Relaxed structures from a DFT study of an interstitial O2 molecule in amorphous In-Ga-Zn oxide (In:Ga:Zn = 2:1:3)

They can include metastable forms and reference structures, such as a clean host or a free molecule. Learned potentials proposed many of the starting structures, and made any amorphous part.

A periodic cell (Ga12In24O92Zn36, net moment 2 μB), relaxed in r2SCAN:
164
Lattice="12.6884 0 0 0 12.6884 0 0 0 12.6884" pbc="T T T"
O 4.354 5.592 0.016
Ga 6.181 5.991 0.082
Zn 8.873 10.294 0.147
O 1.178 1.829 0.225
O 12.174 12.211 0.542
In 6.173 2.349 0.592
Ga 1.131 3.646 0.559
O 6.992 0.261 0.7
O 2.191 9.405 0.74
O 4.164 11.927 0.718
O 12.014 3.865 0.767
O 12.082 9.617 0.818
O 5.618 7.834 0.937
Zn 8.356 4.185 0.964
Zn 11.023 5.511 1.014
O 8.826 8.41 1.024
In 0.617 7.976 1.373
Zn 3.868 8.371 1.459
In 8.85 0.928 1.577
Ga 3.468 5.458 1.621
In 6.002 11.235 1.644
O 9.504 11.543 1.558
O 7.187 5.856 1.691
O 10.885 1.489 1.769
Ga 11.283 11.05 1.818
O 2.284 4.1 1.937
Zn 2.884 10.884 1.923
In 0.411 0.82 1.965
O 2.55 7.019 2.022
O 4.751 2.285 2.081
O 7.569 2.615 2.149
O 11.674 6.873 2.139
Zn 7.15 8.352 2.07
Zn 3.897 0.63 2.201
O 9.752 4.496 2.219
Zn 10.193 8.198 2.353
O 4.358 9.819 2.665
O 2.225 12.556 2.777
O 7.238 10.126 2.907
In 11.106 3.151 2.984
O 4.618 5.222 3.106
O 10.669 9.871 3.249
Ga 6.345 5.838 3.325
O 12.253 11.96 3.285
O 5.39 12.526 3.332
Zn 6.576 1.471 3.416
O 0.346 2.434 3.361
Zn 4.275 3.349 3.585
O 0.623 8.302 3.618
O 8.251 0.412 3.682
Zn 1.441 4.007 3.709
Zn 9.21 5.309 3.838
In 8.887 11.051 3.811
Zn 2.254 7.214 4.042
O 9.716 7.208 4.047
O 6.547 7.614 3.973
Zn 5.058 8.915 4.253
In 11.875 6.772 4.385
In 12.596 10.111 4.368
O 11.05 4.766 4.486
O 1.115 5.7 4.513
O 7.468 5.123 4.614
Zn 11.633 0.515 4.758
O 5.649 2.497 4.784
Zn 2.172 12.415 4.797
O 10.565 2.191 4.941
O 2.734 2.963 4.86
O 1.812 10.559 5.104
O 3.694 7.673 5.22
In 8.218 7.84 5.325
In 5.382 11.962 5.313
Zn 8.913 1.061 5.438
O 10.121 12.129 5.387
Zn 6.909 3.679 5.716
O 8.415 9.87 5.65
O 0.637 0.646 5.805
O 4.974 10.032 5.843
O 11.463 9.326 5.921
O 3.666 0.282 5.996
Ga 1.373 2.332 6.038
Ga 11.135 3.655 5.951
In 4.285 2.426 6.366
Zn 0.901 5.604 6.52
O 11.966 6.646 6.517
In 2.987 9.572 6.509
Zn 10.15 10.568 6.537
O 0.175 3.594 6.594
O 6.96 12.26 6.604
O 7.989 2.317 6.652
O 5.235 4.34 6.775
In 4.232 6.462 6.857
O 8.626 7.091 7.175
O 1.418 8.231 7.255
Zn 7.522 10.556 7.315
O 10.338 4.34 7.443
O 2.553 5.389 7.389
Ga 12.424 8.937 7.43
O 2.508 2.251 7.515
Zn 12.522 12.639 7.565
Zn 6.898 1.026 7.885
O 0.088 10.723 7.914
O 11.127 1.243 7.992
Zn 8.743 3.477 8.037
In 10.531 6.459 8.037
O 3.852 8.256 8.094
O 5.065 1.542 8.165
O 9.359 11.141 8.217
In 3.206 0.294 8.275
O 3.19 10.889 8.293
O 5.717 6.362 8.389
Zn 2.353 3.93 8.643
Ga 5.616 4.551 8.609
Zn 9.623 0.368 8.693
O 6.891 9.364 8.718
O 11.431 8.239 8.822
In 7.43 7.336 8.926
Ga 2.222 7.814 8.894
O 1.144 0.111 9.035
In 11.705 2.968 9.122
O 7.167 3.812 9.114
In 4.89 9.899 9.174
O 7.986 0.866 9.508
Ga 1.035 10.963 9.547
O 0.977 3.153 9.731
O 4.164 4.073 9.682
O 9.732 3.281 9.821
O 11.833 5.259 9.78
O 9.178 6.551 9.767
Zn 9.526 10.375 9.898
Zn 4.773 2.19 10.033
O 2.088 6.348 9.96
O 1.38 9.074 10.024
O 3.278 1.006 10.346
O 5.364 11.665 10.257
Zn 10.078 4.989 10.624
O 12.113 10.852 10.693
In 1.221 1.35 10.797
In 7.926 2.744 10.79
In 11.908 8.742 10.813
Ga 0.539 5.797 10.872
O 4.342 8.863 10.902
O 11.749 1.459 10.98
Zn 3.378 5.279 11.063
O 9.834 9.083 11.232
O 6.133 1.673 11.289
O 6.879 7.117 11.343
O 2.045 11.355 11.258
O 9.212 11.746 11.32
In 7.095 12.316 11.255
Zn 2.688 9.44 11.523
Zn 3.892 12.15 11.475
Zn 11.061 12.391 11.492
In 8.893 7.352 11.866
Zn 5.934 8.832 11.933
O 1.651 4.821 11.973
O 12.631 7.188 11.999
O 3.821 2.978 12.283
O 6.859 4.191 12.294
O 9.636 5.513 12.384
O 9.062 2.326 12.518
O 6.915 10.394 12.468
Zn 0.609 10.842 12.479
Zn 11.018 2.364 12.573
O 3.501 1.862 12.679

A periodic cell (Ga12In24O92Zn36, net moment 2 μB), relaxed in HSE06:
164
Lattice="12.6884 0 0 0 12.6884 0 0 0 12.6884" pbc="T T T"
O 4.355 5.596 0.014
Ga 6.181 5.984 0.081
O 1.196 1.829 0.236
Zn 8.862 10.297 0.17
In 6.205 2.335 0.603
Ga 1.131 3.644 0.554
O 12.192 12.21 0.568
O 7.007 0.254 0.704
O 2.18 9.404 0.734
O 4.185 11.922 0.726
O 12.021 3.866 0.77
O 5.616 7.829 0.934
O 12.082 9.621 0.885
Zn 8.359 4.186 0.961
Zn 11.014 5.506 1.003
O 8.84 8.407 1.01
In 0.617 7.98 1.38
Zn 3.868 8.369 1.456
In 8.855 0.928 1.583
Ga 3.468 5.464 1.616
In 6.013 11.234 1.648
O 9.525 11.557 1.555
O 7.185 5.857 1.684
O 10.88 1.489 1.783
Ga 11.292 11.067 1.85
O 2.285 4.109 1.927
Zn 2.906 10.879 1.917
In 0.43 0.821 1.967
O 2.549 7.022 2.018
Zn 7.156 8.353 2.05
O 4.767 2.271 2.068
O 7.584 2.6 2.148
O 11.682 6.872 2.124
Zn 3.919 0.61 2.224
O 9.76 4.484 2.208
Zn 10.219 8.223 2.34
O 4.365 9.805 2.662
O 2.23 12.549 2.777
O 7.268 10.132 2.876
In 11.107 3.148 2.987
O 4.626 5.221 3.088
O 0.341 2.429 3.345
Ga 6.349 5.839 3.316
O 10.655 9.892 3.273
O 12.272 11.958 3.302
O 5.405 12.505 3.349
Zn 6.574 1.462 3.417
Zn 4.288 3.347 3.569
O 0.611 8.298 3.619
O 8.259 0.415 3.678
Zn 1.448 3.997 3.699
Zn 9.212 5.314 3.823
In 8.883 11.069 3.811
Zn 2.25 7.209 4.043
O 9.723 7.212 4.029
O 6.56 7.613 3.962
Zn 5.048 8.889 4.253
In 11.882 6.751 4.358
In 12.594 10.099 4.373
O 11.055 4.763 4.463
O 1.115 5.694 4.5
O 7.466 5.102 4.587
Zn 11.635 0.526 4.756
O 5.637 2.49 4.781
Zn 2.151 12.401 4.802
O 10.576 2.212 4.945
O 2.731 2.958 4.858
O 1.792 10.548 5.133
O 3.694 7.645 5.232
In 8.234 7.877 5.278
In 5.355 11.955 5.328
Zn 8.928 1.092 5.42
O 10.117 12.152 5.387
O 8.41 9.891 5.632
Zn 6.889 3.681 5.71
O 0.629 0.655 5.82
O 4.954 10.026 5.814
O 11.473 9.367 5.943
O 3.653 0.286 5.984
Ga 1.369 2.337 6.037
Ga 11.129 3.686 5.954
In 4.275 2.414 6.355
Zn 0.892 5.591 6.504
O 11.96 6.652 6.478
In 2.997 9.574 6.515
Zn 10.14 10.593 6.528
O 7.981 2.316 6.647
O 0.173 3.607 6.562
O 6.91 12.244 6.624
O 5.212 4.324 6.779
In 4.206 6.457 6.878
O 8.609 7.15 7.132
O 1.42 8.261 7.261
Zn 7.52 10.554 7.31
O 10.262 4.412 7.377
O 2.531 5.404 7.419
Ga 12.433 8.969 7.44
O 2.506 2.243 7.505
Zn 12.54 12.666 7.589
Zn 6.891 1.029 7.88
O 11.13 1.249 8.05
Zn 8.744 3.473 8.033
In 10.495 6.49 7.959
O 0.056 10.742 7.964
O 3.848 8.253 8.102
O 5.05 1.536 8.151
O 9.348 11.133 8.222
In 3.205 0.296 8.28
O 3.265 10.907 8.251
O 5.726 6.345 8.361
Zn 2.352 3.909 8.644
Ga 5.61 4.538 8.604
Zn 9.612 0.352 8.701
O 6.876 9.354 8.707
O 11.452 8.205 8.802
In 7.421 7.341 8.877
Ga 2.215 7.825 8.892
O 1.16 0.1 9.065
O 7.154 3.792 9.115
In 11.707 2.908 9.247
In 4.897 9.908 9.178
O 7.978 0.872 9.513
Ga 0.99 10.972 9.595
O 0.994 3.101 9.742
O 4.167 4.067 9.686
O 9.163 6.574 9.711
O 9.725 3.297 9.812
O 11.858 5.208 9.811
Zn 9.5 10.373 9.909
Zn 4.789 2.172 10.02
O 2.085 6.38 9.98
O 1.372 9.088 10.015
O 5.391 11.654 10.276
O 3.29 0.99 10.351
Zn 10.073 5.033 10.575
O 12.101 10.824 10.74
In 1.247 1.328 10.83
In 7.927 2.742 10.787
In 11.895 8.719 10.78
Ga 0.542 5.805 10.883
O 4.345 8.897 10.904
O 11.761 1.443 11.018
Zn 3.377 5.298 11.055
O 9.839 9.057 11.209
O 6.139 1.679 11.305
O 2.033 11.352 11.275
O 9.204 11.741 11.321
In 7.098 12.322 11.271
O 6.881 7.108 11.352
Zn 2.674 9.429 11.514
Zn 3.901 12.122 11.472
Zn 11.06 12.372 11.539
In 8.881 7.356 11.854
Zn 5.936 8.825 11.935
O 1.65 4.82 11.971
O 12.642 7.213 11.989
O 3.77 3.001 12.304
O 6.859 4.179 12.305
O 9.644 5.536 12.352
O 9.058 2.313 12.508
O 6.913 10.393 12.478
Zn 0.602 10.814 12.512
Zn 11.015 2.367 12.602
O 3.553 1.878 12.655

A periodic cell (Ga12In24O92Zn36, charge -1, net moment 1 μB), relaxed in r2SCAN:
164
Lattice="12.6884 0 0 0 12.6884 0 0 0 12.6884" pbc="T T T"
O 4.375 5.537 0.033
Ga 6.19 5.938 0.107
O 1.508 1.868 0.223
Zn 8.876 10.174 0.169
In 6.117 2.35 0.516
Ga 1.217 3.67 0.47
O 12.078 3.851 0.617
O 12.484 12.257 0.613
O 6.973 0.278 0.682
O 2.187 9.478 0.732
O 9.834 11.737 0.738
O 4.13 12.021 0.696
O 12.052 9.648 0.825
Zn 8.377 4.155 0.949
O 5.629 7.837 0.968
Zn 11.095 5.451 1.067
O 8.828 8.375 1.066
In 0.596 8.023 1.341
In 8.89 0.945 1.444
Zn 3.876 8.45 1.384
O 4.41 2.518 1.629
Ga 3.443 5.527 1.61
In 5.955 11.289 1.622
O 10.93 1.506 1.729
O 7.202 5.799 1.685
Ga 11.353 11.18 1.724
O 2.183 4.256 1.942
Zn 2.862 10.968 1.903
Zn 3.839 0.79 2.032
In 0.527 0.927 1.959
O 2.559 7.115 2.012
O 7.49 2.616 2.092
O 11.673 6.885 2.15
Zn 7.139 8.464 2.071
O 9.782 4.427 2.229
Zn 10.237 8.269 2.365
O 4.391 9.912 2.598
O 7.357 10.281 2.776
O 2.287 12.628 2.823
In 11.092 3.088 3.05
O 4.606 5.273 3.086
O 10.555 10.068 3.099
O 5.391 0.037 3.192
Ga 6.311 5.955 3.273
O 12.267 12.028 3.302
O 0.367 2.491 3.365
Zn 4.308 3.335 3.372
O 8.457 0.407 3.486
Zn 6.754 1.472 3.459
O 0.577 8.368 3.596
Zn 1.43 4.086 3.723
Zn 9.239 5.378 3.763
O 6.519 7.733 3.916
Zn 2.222 7.292 4.032
In 8.867 11.054 3.965
O 9.729 7.285 4.062
Zn 4.971 8.928 4.202
In 12.583 10.186 4.328
In 11.858 6.8 4.416
O 11.007 4.775 4.537
O 1.1 5.777 4.537
O 5.637 2.582 4.621
O 7.501 5.378 4.583
Zn 11.64 0.475 4.809
O 2.73 2.974 4.796
Zn 2.17 12.464 4.809
O 10.621 2.156 4.974
O 1.8 10.608 5.099
In 5.322 12.091 5.15
O 3.66 7.735 5.227
Zn 8.913 1.087 5.389
In 8.165 7.71 5.391
O 10.117 12.093 5.457
Zn 6.88 3.867 5.561
O 8.361 9.791 5.647
O 4.875 10.177 5.655
O 0.652 0.652 5.849
O 11.462 9.322 5.844
O 3.696 0.383 6.018
Ga 1.392 2.342 6.022
Ga 11.121 3.648 5.996
O 7.156 12.658 6.01
In 4.274 2.607 6.261
O 8.07 2.609 6.363
O 0.205 3.617 6.517
O 5.229 4.554 6.538
In 2.978 9.65 6.525
Zn 0.885 5.606 6.551
O 11.959 6.684 6.555
Zn 10.203 10.515 6.634
In 4.193 6.472 6.861
Zn 7.58 10.978 6.985
O 8.584 6.947 7.239
O 1.438 8.247 7.24
O 2.535 5.345 7.402
Ga 12.407 8.88 7.376
Zn 6.931 1.302 7.533
O 2.562 2.268 7.501
O 10.425 4.226 7.575
Zn 12.426 12.613 7.604
O 5.784 11.203 7.837
O 0.001 10.697 7.894
O 11.021 1.131 8.069
O 5.38 2.383 8.084
Zn 8.761 3.342 8.083
In 10.546 6.402 8.107
O 3.888 8.345 8.065
O 9.156 11.071 8.132
In 3.094 0.278 8.231
O 5.465 12.465 8.166
O 2.963 10.868 8.38
Ga 5.613 4.376 8.464
O 5.541 6.272 8.472
Zn 2.322 3.91 8.71
O 11.356 8.282 8.762
Ga 2.252 7.888 8.887
O 1.089 0.136 9.034
Zn 9.544 0.197 8.951
O 8.15 1.534 9.009
O 7.345 4.314 9.124
In 7.383 6.938 9.063
In 11.656 2.811 9.181
O 7.034 9.068 9.321
In 4.969 9.777 9.288
Ga 1.099 10.948 9.461
O 0.926 3.076 9.75
O 4.145 4.08 9.708
O 11.955 5.433 9.756
Zn 8.703 10.065 9.752
O 9.285 6.573 9.867
Zn 4.767 2.231 10.021
O 2.182 6.44 9.96
O 1.342 9.084 10.008
O 9.883 3.39 10.064
O 3.313 1.034 10.285
O 5.321 11.525 10.476
In 7.935 2.925 10.722
Zn 10.326 5.088 10.747
In 11.762 8.846 10.734
O 12.135 10.894 10.744
O 8.992 11.946 10.694
In 1.211 1.28 10.863
Ga 0.62 5.957 10.876
Zn 3.462 5.339 11.027
O 4.31 8.756 10.987
O 11.738 1.312 11.059
O 6.207 1.671 11.179
O 9.683 9.179 11.221
O 2.065 11.373 11.195
In 7.023 12.29 11.348
O 6.904 7.007 11.412
Zn 2.659 9.45 11.489
Zn 3.824 12.206 11.478
Zn 10.889 12.248 11.553
O 1.716 4.913 11.938
In 8.918 7.341 11.895
Zn 6.002 8.764 11.896
O 12.624 7.33 11.966
O 6.858 4.161 12.266
Zn 0.639 10.818 12.427
O 9.03 2.343 12.493
Zn 10.998 2.389 12.509
O 9.67 5.529 12.474
O 6.944 10.354 12.509

A periodic cell (Ga12In24O92Zn36, charge -1, net moment 1 μB), relaxed in HSE06:
164
Lattice="12.6884 0 0 0 12.6884 0 0 0 12.6884" pbc="T T T"
O 4.38 5.535 0.034
Ga 6.194 5.923 0.103
O 1.498 1.878 0.216
Zn 8.887 10.163 0.166
In 6.127 2.344 0.501
Ga 1.214 3.679 0.472
O 12.082 3.851 0.625
O 12.498 12.26 0.641
O 6.972 0.268 0.682
O 2.185 9.476 0.744
O 9.847 11.736 0.732
O 4.143 12.01 0.702
Zn 8.382 4.146 0.938
O 12.062 9.657 0.883
O 5.628 7.827 0.988
Zn 11.088 5.45 1.066
O 8.842 8.364 1.06
In 8.883 0.941 1.434
In 0.601 8.032 1.355
Zn 3.881 8.452 1.41
O 4.44 2.5 1.632
Ga 3.452 5.535 1.61
In 5.959 11.286 1.63
O 10.912 1.499 1.743
O 7.2 5.786 1.675
Ga 11.357 11.194 1.743
O 2.199 4.259 1.931
Zn 2.881 10.964 1.909
Zn 3.853 0.777 2.029
In 0.542 0.927 1.963
O 2.563 7.115 2.018
O 7.492 2.598 2.07
O 11.688 6.884 2.145
Zn 7.149 8.476 2.06
O 9.786 4.414 2.222
Zn 10.26 8.285 2.357
O 4.401 9.909 2.619
O 7.359 10.29 2.775
O 2.289 12.631 2.822
In 11.088 3.08 3.05
O 4.619 5.281 3.077
O 10.543 10.088 3.107
O 5.391 0.024 3.201
O 0.362 2.495 3.334
Ga 6.32 5.969 3.262
O 12.28 12.018 3.323
Zn 6.743 1.467 3.441
Zn 4.33 3.345 3.361
O 8.456 0.409 3.474
O 0.573 8.365 3.605
Zn 1.441 4.08 3.713
Zn 9.245 5.38 3.75
O 6.538 7.737 3.922
Zn 2.229 7.293 4.043
In 8.863 11.067 3.953
O 9.745 7.285 4.054
Zn 4.993 8.942 4.238
In 12.598 10.179 4.328
In 11.868 6.782 4.402
O 11.012 4.772 4.518
O 1.105 5.775 4.526
O 5.627 2.574 4.624
O 7.502 5.37 4.563
Zn 11.63 0.477 4.809
O 2.723 2.967 4.8
Zn 2.151 12.458 4.81
O 10.629 2.17 4.973
O 1.803 10.602 5.117
O 3.673 7.733 5.246
In 5.298 12.109 5.153
Zn 8.913 1.102 5.37
In 8.19 7.719 5.37
O 10.097 12.105 5.451
Zn 6.858 3.877 5.551
O 8.366 9.792 5.618
O 4.883 10.204 5.688
O 0.642 0.657 5.857
O 11.488 9.361 5.857
O 3.68 0.39 6.022
Ga 1.389 2.341 6.023
Ga 11.124 3.668 5.992
O 7.132 12.659 5.994
In 4.261 2.606 6.256
O 8.066 2.622 6.343
O 0.211 3.627 6.479
O 5.201 4.547 6.54
Zn 0.881 5.604 6.536
O 11.953 6.687 6.533
In 2.988 9.661 6.542
Zn 10.185 10.518 6.611
In 4.183 6.472 6.874
Zn 7.585 10.987 6.94
O 8.588 6.977 7.218
O 1.444 8.265 7.246
O 2.521 5.376 7.428
Ga 12.422 8.909 7.384
Zn 6.938 1.34 7.504
O 2.554 2.266 7.5
O 10.415 4.25 7.557
Zn 12.444 12.609 7.615
O 0.015 10.706 7.928
O 5.836 11.236 7.926
O 11.011 1.087 8.09
O 5.365 2.377 8.067
Zn 8.762 3.358 8.071
In 10.55 6.418 8.089
O 3.89 8.353 8.079
O 9.136 11.048 8.12
O 5.454 12.462 8.095
In 3.065 0.285 8.238
O 5.567 6.265 8.439
O 2.98 10.886 8.376
Ga 5.605 4.37 8.46
Zn 2.306 3.907 8.708
O 11.35 8.297 8.743
Zn 9.5 0.163 8.936
Ga 2.253 7.892 8.886
O 8.154 1.539 8.989
In 7.384 6.965 9.031
O 1.087 0.136 9.066
O 7.328 4.278 9.122
In 11.621 2.71 9.237
O 7.016 9.059 9.319
In 4.96 9.768 9.322
Ga 1.097 10.948 9.493
O 0.886 3.062 9.732
O 4.139 4.076 9.701
Zn 8.688 10.05 9.748
O 11.957 5.524 9.769
O 9.263 6.58 9.838
Zn 4.772 2.222 10.013
O 2.194 6.464 9.981
O 1.34 9.084 10.002
O 9.882 3.399 10.056
O 3.307 1.032 10.281
O 5.319 11.486 10.514
In 7.938 2.905 10.709
Zn 10.328 5.107 10.712
In 11.755 8.832 10.709
O 8.958 11.927 10.694
O 12.13 10.87 10.771
In 1.219 1.302 10.87
Ga 0.628 5.995 10.887
Zn 3.461 5.337 11.028
O 4.302 8.744 11.003
O 11.739 1.298 11.078
O 6.214 1.659 11.178
O 9.687 9.156 11.212
O 2.061 11.351 11.207
O 6.906 7.005 11.425
In 7.002 12.259 11.367
Zn 2.644 9.422 11.498
Zn 3.816 12.188 11.476
Zn 10.875 12.227 11.561
O 1.704 4.905 11.923
In 8.909 7.335 11.886
Zn 5.991 8.753 11.916
O 12.654 7.378 11.974
O 6.862 4.146 12.259
Zn 0.628 10.81 12.447
O 9.03 2.328 12.479
Zn 11.002 2.38 12.538
O 9.687 5.543 12.451
O 6.949 10.338 12.538

A periodic cell (Ga12In24O92Zn36, charge -2), relaxed in r2SCAN:
164
Lattice="12.6884 0 0 0 12.6884 0 0 0 12.6884" pbc="T T T"
O 4.374 5.534 0.032
Ga 6.188 5.952 0.1
O 1.492 1.878 0.204
Zn 8.883 10.168 0.193
Ga 1.201 3.677 0.444
In 6.11 2.338 0.523
O 12.064 3.868 0.557
O 12.483 12.248 0.608
O 6.967 0.266 0.696
O 2.18 9.474 0.694
O 9.838 11.736 0.745
O 4.142 12.038 0.725
O 5.631 7.829 0.922
O 12.048 9.648 0.85
Zn 8.361 4.147 0.959
Zn 11.082 5.444 1.07
O 8.838 8.36 1.071
In 0.589 8.018 1.334
Zn 3.87 8.428 1.327
In 8.887 0.938 1.448
Ga 3.431 5.515 1.601
O 10.929 1.513 1.708
O 4.409 2.488 1.655
O 7.198 5.801 1.683
Ga 11.35 11.185 1.736
In 5.957 11.277 1.651
In 0.529 0.93 1.939
O 2.164 4.254 1.927
Zn 2.862 10.961 1.876
O 2.549 7.111 1.992
Zn 7.131 8.454 2.045
Zn 3.881 0.757 2.126
O 7.473 2.602 2.11
O 9.775 4.416 2.233
O 11.667 6.874 2.151
Zn 10.24 8.271 2.375
O 4.385 9.879 2.535
O 7.378 10.259 2.775
O 2.272 12.61 2.812
In 11.069 3.065 3.064
O 4.6 5.266 3.072
O 10.54 10.069 3.119
O 0.355 2.49 3.342
Ga 6.305 5.946 3.271
O 12.258 12.03 3.295
O 5.403 12.668 3.277
Zn 4.31 3.331 3.383
O 8.479 0.402 3.485
Zn 6.748 1.429 3.48
O 0.559 8.36 3.595
Zn 1.425 4.07 3.716
Zn 9.234 5.374 3.766
O 6.513 7.725 3.899
Zn 2.201 7.276 4.015
In 8.838 11.054 4.007
O 9.724 7.281 4.069
Zn 4.935 8.891 4.144
In 12.539 10.176 4.33
In 11.85 6.783 4.421
O 10.99 4.756 4.547
O 1.085 5.761 4.527
O 5.641 2.579 4.624
O 7.496 5.374 4.58
Zn 11.643 0.466 4.813
O 2.731 2.991 4.801
Zn 2.16 12.441 4.796
O 10.615 2.143 4.988
O 1.737 10.602 5.115
O 3.644 7.691 5.194
In 5.337 12.071 5.303
Zn 8.909 1.069 5.415
In 8.154 7.716 5.392
O 4.781 10.143 5.549
O 10.136 12.074 5.463
Zn 6.882 3.862 5.562
O 8.33 9.791 5.695
O 0.648 0.66 5.843
O 11.445 9.307 5.868
O 3.648 0.401 5.965
Ga 1.419 2.33 6.042
Ga 11.126 3.634 6.011
O 7.231 12.634 5.998
In 4.29 2.613 6.267
O 8.053 2.599 6.368
O 0.213 3.601 6.518
O 5.234 4.577 6.516
O 11.954 6.64 6.55
In 2.963 9.643 6.504
Zn 0.892 5.592 6.551
Zn 10.171 10.502 6.648
In 4.191 6.474 6.849
Zn 7.525 10.959 7.088
O 8.59 6.931 7.231
O 1.432 8.246 7.25
O 2.542 5.334 7.399
Ga 12.419 8.918 7.394
O 2.592 2.269 7.514
Zn 6.909 1.253 7.578
O 10.43 4.197 7.601
Zn 12.463 12.635 7.603
O 5.692 11.238 7.731
O -0.001 10.719 7.911
O 3.904 8.354 8.027
O 11.034 1.126 8.073
O 5.412 2.466 8.092
Zn 8.739 3.342 8.068
In 10.555 6.405 8.107
O 5.424 12.635 8.135
In 3.205 0.262 8.232
O 9.159 11.081 8.155
O 2.942 10.854 8.376
Ga 5.629 4.399 8.461
O 5.551 6.285 8.46
Zn 2.342 3.905 8.717
O 11.353 8.295 8.755
Ga 2.289 7.921 8.892
O 1.146 0.151 9.012
Zn 9.552 0.205 8.963
O 8.184 1.573 9.008
O 7.369 4.349 9.135
In 7.393 6.944 9.064
In 11.651 2.81 9.18
In 5.006 9.856 9.223
O 7.065 9.072 9.319
Ga 1.142 10.966 9.447
O 0.923 3.091 9.747
O 4.155 4.1 9.717
O 11.966 5.467 9.746
Zn 8.716 10.076 9.775
O 9.303 6.586 9.867
Zn 4.79 2.241 10.014
O 2.195 6.46 9.951
O 1.349 9.098 10.007
O 9.926 3.393 10.145
O 3.332 1.058 10.311
O 5.31 11.447 10.585
In 7.945 2.941 10.727
In 11.775 8.858 10.72
O 8.989 11.961 10.708
In 1.226 1.284 10.841
Zn 10.354 5.115 10.761
O 12.147 10.9 10.75
Ga 0.633 5.979 10.865
O 4.317 8.735 10.893
O 11.748 1.3 11.05
Zn 3.47 5.361 11.019
O 6.223 1.672 11.183
O 9.701 9.186 11.235
O 2.076 11.389 11.2
O 6.911 7.008 11.396
In 7.007 12.272 11.356
Zn 2.714 9.485 11.458
Zn 3.832 12.24 11.508
Zn 10.901 12.245 11.566
Zn 5.992 8.79 11.835
O 1.722 4.934 11.934
In 8.919 7.351 11.891
O 12.624 7.342 11.961
O 6.847 4.161 12.274
Zn 0.646 10.809 12.426
O 9.009 2.343 12.511
Zn 10.977 2.402 12.471
O 9.655 5.536 12.479
O 6.961 10.329 12.54
